Relaxed point defects in TiTa2N3 (P63/mmc)

Each is one defect in a periodic cell, named by the atoms that it adds and removes. Nearby atoms may have rearranged, and its site needn't be the most stable one. Unless it was free, the lattice is the bulk crystal's, which may come from another functional.

One interstitial H atom (HN24Ta16Ti8, net moment 0.8 μB), relaxed in r2SCAN with the lattice free:
49
Lattice="2.9753 5.1533 0 2.9753 -5.1533 0 0 0 -16.2594" pbc="T T T"
N 2.978 -3.421 -14.97
N 1.485 -0.836 -14.97
N 4.47 -0.836 -14.97
N 2.978 1.738 -14.984
Ta 2.978 -1.698 -13.62
Ta 1.533 0.904 -13.635
Ta 4.422 0.904 -13.635
Ta 2.978 3.406 -13.635
H 2.978 -5.133 -13.41
N 2.978 -3.38 -12.162
N 1.521 -0.856 -12.162
N 4.434 -0.856 -12.162
N 2.978 1.738 -12.195
Ta 2.978 -1.698 -10.733
Ta 1.488 0.878 -10.744
Ta 4.467 0.878 -10.744
Ta 2.978 3.458 -10.744
N 2.978 -3.419 -9.393
N 1.486 -0.837 -9.393
N 4.469 -0.837 -9.393
N 2.978 1.738 -9.398
Ti 2.978 -5.133 -8.121
Ti 1.487 -2.558 -8.124
Ti 4.469 -2.558 -8.124
Ti 2.978 0.024 -8.124
N 2.978 -1.698 -6.865
N 1.492 0.88 -6.86
N 4.463 0.88 -6.86
N 2.978 3.453 -6.86
Ta 2.978 -3.415 -5.514
Ta 1.49 -0.839 -5.514
Ta 4.465 -0.839 -5.514
Ta 2.978 1.738 -5.508
N 2.978 -1.698 -4.085
N 1.491 0.88 -4.076
N 4.464 0.88 -4.076
N 2.978 3.455 -4.076
Ta 2.978 -3.418 -2.644
Ta 1.488 -0.837 -2.644
Ta 4.467 -0.837 -2.644
Ta 2.978 1.738 -2.625
N 2.978 -1.698 -1.34
N 1.49 0.879 -1.28
N 4.465 0.879 -1.28
N 2.978 3.456 -1.28
Ti 2.978 -5.133 -0.03
Ti 1.553 -2.52 -0.022
Ti 4.402 -2.52 -0.022
Ti 2.978 -0.052 -0.022
